Relaxed structures: P-6m2 LiPd(10-11) on P63/mmc Ti2AlN(0001)

8 cells of LiPd(10-11) on 13 of Ti2AlN(0001), with [1-210] along [7-5-20]; the film is strained by −2.6% and −2.8% in the plane and +2.8% along its normal. The learned potential PET-MAD placed the film on the substrate, for up to three pairs of terminations. DFT then relaxed up to 6 Å on each side of the interface, with the rest of the substrate held and the rest of the film rigid, and the same atoms of each slab alone.

The interface (26 Al, 48 Li, 26 N, 48 Pd and 52 Ti atoms), relaxed in r2SCAN+rVV10:
200
Lattice="-2.9751 10.3062 0 -7.4378 -7.7296 0 0 0 38.4" pbc="T T F"
Al -7.437 -6.015 7.136
Al -5.949 -3.438 7.136
Al -7.437 -0.862 7.136
Al -4.462 -0.862 7.136
Al -1.486 -0.862 7.136
Al -8.924 1.715 7.136
Al -5.949 1.715 7.136
Al -2.974 1.715 7.136
Al -7.437 4.291 7.136
Al -4.462 4.291 7.136
Al -1.486 4.291 7.136
Al -5.949 6.868 7.136
Al -2.974 6.868 7.136
Ti -7.438 -4.295 9.364
Ti -4.463 -4.295 9.364
Ti -8.926 -1.719 9.364
Ti -5.951 -1.719 9.364
Ti -2.975 -1.719 9.364
Ti -7.438 0.858 9.364
Ti -4.463 0.858 9.364
Ti -1.488 0.858 9.364
Ti -8.926 3.434 9.364
Ti -5.951 3.434 9.364
Ti -2.975 3.434 9.364
Ti -4.463 6.011 9.364
Ti -2.975 8.588 9.364
N -5.951 -5.152 10.536
N -7.439 -2.576 10.536
N -4.464 -2.576 10.536
N -8.927 0.001 10.536
N -5.951 0.001 10.536
N -2.976 0.001 10.536
N -0.001 0.001 10.536
N -7.439 2.577 10.536
N -4.464 2.577 10.536
N -1.489 2.577 10.536
N -5.951 5.154 10.536
N -2.976 5.154 10.536
N -4.464 7.73 10.536
Ti -7.439 -6.012 11.697
Ti -5.951 -3.435 11.697
Ti -7.439 -0.859 11.697
Ti -4.464 -0.859 11.697
Ti -1.488 -0.859 11.697
Ti -8.926 1.718 11.697
Ti -5.951 1.718 11.697
Ti -2.976 1.718 11.697
Ti -7.439 4.294 11.697
Ti -4.464 4.294 11.697
Ti -1.488 4.294 11.697
Ti -5.951 6.871 11.697
Ti -2.976 6.871 11.697
Al -7.438 -4.294 13.903
Al -4.463 -4.294 13.903
Al -8.925 -1.718 13.903
Al -5.95 -1.718 13.903
Al -2.975 -1.718 13.903
Al -7.438 0.859 13.903
Al -4.463 0.859 13.903
Al -1.488 0.859 13.903
Al -8.925 3.435 13.903
Al -5.95 3.435 13.903
Al -2.975 3.435 13.903
Al -4.463 6.012 13.903
Al -2.975 8.589 13.903
Ti -7.436 -6.013 16.126
Ti -5.95 -3.436 16.14
Ti -4.458 -0.857 16.128
Ti -1.488 -0.856 16.134
Ti -8.926 1.705 16.14
Ti -5.95 1.717 16.136
Ti -2.976 1.711 16.145
Ti -7.439 4.297 16.133
Ti -4.464 4.28 16.146
Ti -1.484 4.296 16.133
Ti -5.949 6.863 16.132
Ti -2.976 6.871 16.135
Ti -7.44 -0.871 16.151
N -5.945 -5.154 17.296
N -7.442 -2.585 17.32
N -4.451 -2.581 17.281
N -8.938 -0.017 17.305
N -5.949 -0.005 17.284
N -2.972 -0.001 17.306
N -10.407 2.57 17.28
N -7.438 2.568 17.286
N -4.476 2.56 17.316
N -1.479 2.573 17.283
N -5.954 5.142 17.289
N -2.977 5.145 17.282
N -4.459 7.724 17.288
Ti -7.43 -4.303 18.444
Ti -5.924 -1.748 18.45
Ti -2.958 -1.716 18.431
Ti -7.437 0.825 18.447
Ti -8.916 3.43 18.429
Ti -2.965 3.395 18.441
Ti -4.457 5.992 18.439
Ti -4.447 -4.299 18.468
Ti -8.967 -1.734 18.465
Ti -4.485 0.841 18.455
Ti -1.459 0.845 18.46
Ti -5.985 3.43 18.466
Ti -2.985 8.588 18.468
Pd -5.778 -3.313 20.543
Pd -1.641 -0.716 20.535
Pd -7.866 4.461 20.543
Pd -6.457 -0.649 20.609
Pd -2.412 1.89 20.577
Pd -6.989 1.968 20.596
Pd -2.983 4.556 20.614
Pd -3.704 7.102 20.567
Li -7.371 -5.381 20.987
Li -3.26 -2.787 20.967
Li -8.066 -2.694 21.019
Li -4.034 -0.173 21.012
Li -8.774 -0.073 20.966
Li -9.526 2.394 20.959
Li -4.668 2.529 20.982
Li -5.423 5.036 20.965
Li -4.496 -4.389 22.779
Li -5.242 -1.833 22.769
Li -5.951 0.766 22.763
Li -1.152 0.757 22.78
Li -1.878 3.335 22.761
Li -6.702 3.359 22.777
Li -2.608 5.939 22.769
Li -3.371 8.515 22.78
Pd -6.205 -6.384 23.058
Pd -6.952 -3.816 23.087
Pd -7.686 -1.237 23.095
Pd -2.867 -1.231 23.068
Pd -3.597 1.343 23.094
Pd -8.421 1.351 23.064
Pd -4.332 3.928 23.081
Pd -5.085 6.508 23.057
Li -5.548 -4.82 24.974
Li -6.288 -2.246 24.975
Li -7.031 0.334 24.966
Li -2.2 0.332 24.975
Li -7.779 2.914 24.969
Li -2.939 2.908 24.97
Li -3.686 5.492 24.967
Li -4.435 8.068 24.971
Pd -7.935 -5.478 25.079
Pd -8.684 -2.898 25.08
Pd -3.845 -2.899 25.073
Pd -9.427 -0.319 25.068
Pd -4.59 -0.323 25.08
Pd -10.165 2.255 25.067
Pd -5.338 2.258 25.073
Pd -6.077 4.834 25.066
Li -6.297 -6.401 26.982
Li -7.041 -3.825 26.982
Li -7.785 -1.248 26.982
Li -2.95 -1.248 26.982
Li -8.528 1.328 26.982
Li -3.694 1.328 26.982
Li -4.438 3.905 26.982
Li -5.181 6.481 26.982
Pd -4.597 -4.506 27.252
Pd -5.341 -1.93 27.252
Pd -6.085 0.647 27.252
Pd -1.25 0.647 27.252
Pd -6.828 3.224 27.252
Pd -1.994 3.224 27.252
Pd -2.737 5.8 27.252
Pd -3.481 8.377 27.252
Li -7.838 -5.452 29.113
Li -8.582 -2.875 29.113
Li -3.747 -2.875 29.113
Li -9.326 -0.299 29.113
Li -4.491 -0.299 29.113
Li -10.069 2.278 29.113
Li -5.235 2.278 29.113
Li -5.979 4.854 29.113
Pd -6.106 -3.542 29.346
Pd -6.85 -0.966 29.346
Pd -2.016 -0.966 29.346
Pd -7.594 1.611 29.346
Pd -2.759 1.611 29.346
Pd -8.338 4.187 29.346
Pd -3.503 4.187 29.346
Pd -4.247 6.764 29.346
Pd -6.925 -5.17 31.361
Li -4.558 -4.497 31.389
Pd -7.668 -2.593 31.361
Pd -2.834 -2.593 31.361
Li -5.302 -1.92 31.389
Pd -8.412 -0.017 31.361
Pd -3.578 -0.017 31.361
Li -6.046 0.656 31.389
Li -1.211 0.656 31.389
Pd -9.156 2.56 31.361
Pd -4.321 2.56 31.361
Li -6.79 3.233 31.389
Li -1.955 3.233 31.389
Pd -5.065 5.136 31.361
Li -2.699 5.809 31.389
Li -3.443 8.386 31.389

The strained slab of P-6m2 LiPd(10-11) alone (48 Li and 48 Pd atoms), relaxed in r2SCAN+rVV10:
96
Lattice="-2.9751 10.3062 0 -7.4378 -7.7296 0 0 0 24" pbc="T T F"
Li -7.347 -6.944 6.425
Li -8.09 -4.367 6.426
Li -8.834 -1.79 6.425
Li -4.123 -1.379 6.424
Li -9.578 0.786 6.426
Li -4.867 1.198 6.425
Li -5.611 3.774 6.424
Li -6.354 6.351 6.425
Pd -5.674 -4.933 7.056
Pd -6.418 -2.356 7.056
Pd -7.162 0.22 7.056
Pd -2.371 0.375 7.053
Pd -7.905 2.797 7.056
Pd -3.115 2.952 7.053
Pd -3.859 5.528 7.053
Pd -4.602 8.105 7.053
Li -4.785 -3.199 8.748
Li -5.529 -0.622 8.748
Li -0.694 -0.624 8.746
Li -6.273 1.954 8.748
Li -1.438 1.953 8.746
Li -7.016 4.531 8.748
Li -2.181 4.53 8.746
Li -2.925 7.106 8.746
Pd -6.467 -6.511 9.088
Pd -7.211 -3.935 9.088
Pd -7.955 -1.358 9.088
Pd -3.139 -1.291 9.086
Pd -8.698 1.218 9.088
Pd -3.883 1.285 9.086
Pd -4.627 3.862 9.086
Pd -5.37 6.438 9.086
Li -5.581 -4.837 10.88
Li -6.325 -2.26 10.88
Li -7.069 0.316 10.88
Li -2.239 0.334 10.879
Li -7.812 2.893 10.88
Li -2.983 2.911 10.879
Li -3.727 5.487 10.879
Li -4.471 8.064 10.879
Pd -7.976 -5.532 11.208
Pd -8.72 -2.955 11.208
Pd -3.891 -2.932 11.208
Pd -9.464 -0.378 11.208
Pd -4.635 -0.356 11.208
Pd -10.208 2.198 11.208
Pd -5.379 2.221 11.208
Pd -6.123 4.797 11.208
Li -6.35 -6.455 13.037
Li -7.094 -3.878 13.037
Li -7.838 -1.302 13.037
Li -3.003 -1.302 13.037
Li -8.581 1.275 13.037
Li -3.747 1.275 13.037
Li -4.49 3.851 13.037
Li -5.234 6.428 13.037
Pd -4.65 -4.56 13.307
Pd -5.393 -1.983 13.307
Pd -6.137 0.594 13.307
Pd -1.303 0.594 13.307
Pd -6.881 3.17 13.307
Pd -2.046 3.17 13.307
Pd -2.79 5.747 13.307
Pd -3.534 8.323 13.307
Li -7.891 -5.506 15.167
Li -8.634 -2.929 15.167
Li -3.8 -2.929 15.167
Li -9.378 -0.353 15.167
Li -4.544 -0.352 15.167
Li -10.122 2.224 15.167
Li -5.287 2.224 15.167
Li -6.031 4.801 15.167
Pd -6.159 -3.596 15.4
Pd -6.903 -1.019 15.4
Pd -2.068 -1.019 15.4
Pd -7.647 1.557 15.4
Pd -2.812 1.557 15.4
Pd -8.39 4.134 15.4
Pd -3.556 4.134 15.4
Pd -4.3 6.71 15.4
Pd -6.977 -5.223 17.416
Li -4.611 -4.551 17.443
Pd -7.721 -2.647 17.416
Pd -2.886 -2.647 17.416
Li -5.355 -1.974 17.443
Pd -8.465 -0.07 17.416
Pd -3.63 -0.07 17.416
Li -6.098 0.603 17.443
Li -1.264 0.603 17.443
Pd -9.209 2.506 17.416
Pd -4.374 2.506 17.416
Li -6.842 3.179 17.443
Li -2.008 3.179 17.443
Pd -5.118 5.083 17.416
Li -2.751 5.756 17.443
Li -3.495 8.332 17.443

The interface (26 Al, 48 Li, 26 N, 48 Pd and 52 Ti atoms), relaxed in r2SCAN+rVV10:
200
Lattice="-2.9751 10.3062 0 -7.4378 -7.7296 0 0 0 38.4" pbc="T T F"
Ti -7.437 -6.016 7.213
Ti -5.949 -3.439 7.213
Ti -7.437 -0.863 7.213
Ti -4.462 -0.863 7.213
Ti -1.487 -0.863 7.213
Ti -8.925 1.714 7.213
Ti -5.949 1.714 7.213
Ti -2.974 1.714 7.213
Ti -7.437 4.29 7.213
Ti -4.462 4.29 7.213
Ti -1.487 4.29 7.213
Ti -5.949 6.867 7.213
Ti -2.974 6.867 7.213
N -5.95 -5.152 8.37
N -7.438 -2.576 8.37
N -4.463 -2.576 8.37
N -8.925 0.001 8.37
N -5.95 0.001 8.37
N -2.975 0.001 8.37
N 0 0.001 8.37
N -7.438 2.577 8.37
N -4.463 2.577 8.37
N -1.488 2.577 8.37
N -5.95 5.154 8.37
N -2.975 5.154 8.37
N -4.463 7.73 8.37
Ti -7.436 -4.296 9.523
Ti -4.461 -4.296 9.523
Ti -8.924 -1.719 9.523
Ti -5.949 -1.719 9.523
Ti -2.974 -1.719 9.523
Ti -7.436 0.857 9.523
Ti -4.461 0.857 9.523
Ti -1.486 0.857 9.523
Ti -8.924 3.434 9.523
Ti -5.949 3.434 9.523
Ti -2.974 3.434 9.523
Ti -4.461 6.01 9.523
Ti -2.974 8.587 9.523
Al -7.438 -6.012 11.744
Al -5.95 -3.435 11.744
Al -7.438 -0.859 11.744
Al -4.463 -0.859 11.744
Al -1.488 -0.859 11.744
Al -8.925 1.718 11.744
Al -5.95 1.718 11.744
Al -2.975 1.718 11.744
Al -7.438 4.294 11.744
Al -4.463 4.294 11.744
Al -1.488 4.294 11.744
Al -5.95 6.871 11.744
Al -2.975 6.871 11.744
Ti -7.431 -4.288 13.953
Ti -4.459 -4.294 13.961
Ti -8.927 -1.713 13.965
Ti -5.952 -1.713 13.96
Ti -2.966 -1.716 13.954
Ti -7.439 0.859 13.969
Ti -4.462 0.867 13.96
Ti -1.484 0.862 13.958
Ti -8.916 3.434 13.962
Ti -5.952 3.435 13.971
Ti -2.98 3.437 13.962
Ti -4.46 6.01 13.965
Ti -2.972 8.587 13.967
N -7.437 -7.729 15.127
N -5.941 -5.148 15.126
N -7.435 -2.571 15.128
N -4.462 -2.574 15.118
N -8.931 -0.001 15.144
N -5.952 -0.003 15.129
N -2.965 0.008 15.121
N -7.439 2.572 15.145
N -4.468 2.576 15.142
N -1.486 2.576 15.115
N -2.979 5.147 15.135
N -5.952 5.152 15.138
N -4.459 7.728 15.133
Ti -7.432 -6.002 16.265
Ti -5.948 -3.428 16.296
Ti -7.439 -0.857 16.309
Ti -4.448 -0.854 16.258
Ti -1.487 -0.859 16.298
Ti -8.935 1.723 16.307
Ti -5.958 1.696 16.304
Ti -2.969 1.723 16.298
Ti -7.442 4.289 16.313
Ti -4.468 4.293 16.311
Ti -1.482 4.284 16.268
Ti -5.957 6.881 16.285
Ti -2.985 6.853 16.31
Al -7.362 -4.277 18.521
Al -4.457 -4.331 18.487
Al -8.883 -1.817 18.485
Al -5.841 -1.656 18.49
Al -2.958 -1.668 18.543
Al -4.344 0.846 18.509
Al -1.406 0.871 18.472
Al -5.981 3.309 18.502
Al -3.025 8.461 18.497
Al -7.606 0.825 18.643
Al -8.988 3.488 18.57
Al -2.942 3.455 18.552
Al -4.624 5.995 18.602
Pd -7.673 -5.863 20.442
Pd -8.68 -3.378 20.421
Pd -3.486 -3.205 20.439
Pd -4.436 -0.739 20.437
Pd -9.74 1.975 20.437
Pd -9.134 -0.599 20.514
Pd -5.262 1.891 20.485
Pd -5.728 4.587 20.512
Li -6.075 -2.893 20.847
Li -5.209 -5.333 20.901
Li -1.87 -0.286 20.863
Li -2.755 2.212 20.891
Li -7.475 2.527 20.928
Li -3.42 5.067 20.934
Li -4.074 7.594 20.914
Li -6.757 -0.195 20.966
Li -8.036 -1.888 22.62
Li -4.671 3.315 22.638
Li -7.299 -4.44 22.666
Li -3.192 -1.815 22.676
Li -3.958 0.706 22.659
Li -8.738 0.766 22.682
Li -9.508 3.341 22.683
Li -5.404 5.948 22.704
Pd -4.901 -3.837 22.967
Pd -5.66 -1.279 22.982
Pd -6.381 1.315 23.021
Pd -1.565 1.294 22.968
Pd -7.109 3.899 23.003
Pd -2.311 3.867 22.984
Pd -3.014 6.464 23.006
Pd -3.76 9.042 22.982
Li -4.231 -2.286 24.872
Li -4.972 0.289 24.878
Li -0.138 0.295 24.876
Li -5.703 2.877 24.876
Li -0.888 2.863 24.87
Li -1.615 5.438 24.867
Li -6.459 5.455 24.881
Li -2.36 8.025 24.88
Pd -5.874 -5.505 24.979
Pd -6.622 -2.94 24.981
Pd -7.365 -0.361 24.989
Pd -2.528 -0.36 24.979
Pd -8.104 2.228 24.992
Pd -3.276 2.212 24.984
Pd -4.013 4.799 24.987
Pd -4.753 7.379 24.983
Li -4.979 -3.858 26.887
Li -5.722 -1.281 26.887
Li -6.466 1.295 26.887
Li -1.632 1.295 26.887
Li -7.21 3.872 26.887
Li -2.375 3.872 26.887
Li -3.119 6.449 26.887
Li -3.863 9.025 26.887
Pd -7.369 -4.539 27.157
Pd -8.113 -1.962 27.157
Pd -3.278 -1.962 27.157
Pd -8.857 0.614 27.157
Pd -4.022 0.614 27.157
Pd -9.601 3.191 27.157
Pd -4.766 3.191 27.157
Pd -5.51 5.767 27.157
Li -5.776 -5.485 29.017
Li -6.519 -2.908 29.017
Li -7.263 -0.332 29.017
Li -2.429 -0.332 29.017
Li -8.007 2.245 29.017
Li -3.172 2.245 29.017
Li -3.916 4.821 29.017
Li -4.66 7.398 29.017
Pd -4.044 -3.575 29.25
Pd -4.788 -0.999 29.25
Pd -5.532 1.578 29.25
Pd -0.697 1.578 29.25
Pd -6.275 4.154 29.25
Pd -1.441 4.154 29.25
Pd -2.185 6.731 29.25
Pd -2.928 9.307 29.25
Li -7.33 -4.53 31.294
Pd -5.606 -2.626 31.266
Li -8.074 -1.953 31.294
Li -3.24 -1.953 31.294
Pd -6.35 -0.05 31.266
Pd -1.515 -0.05 31.266
Li -8.818 0.623 31.294
Li -3.983 0.623 31.294
Pd -7.094 2.527 31.266
Pd -2.259 2.527 31.266
Li -9.562 3.2 31.294
Li -4.727 3.2 31.294
Pd -7.837 5.103 31.266
Pd -3.003 5.103 31.266
Li -5.471 5.776 31.294
Pd -3.747 7.68 31.266
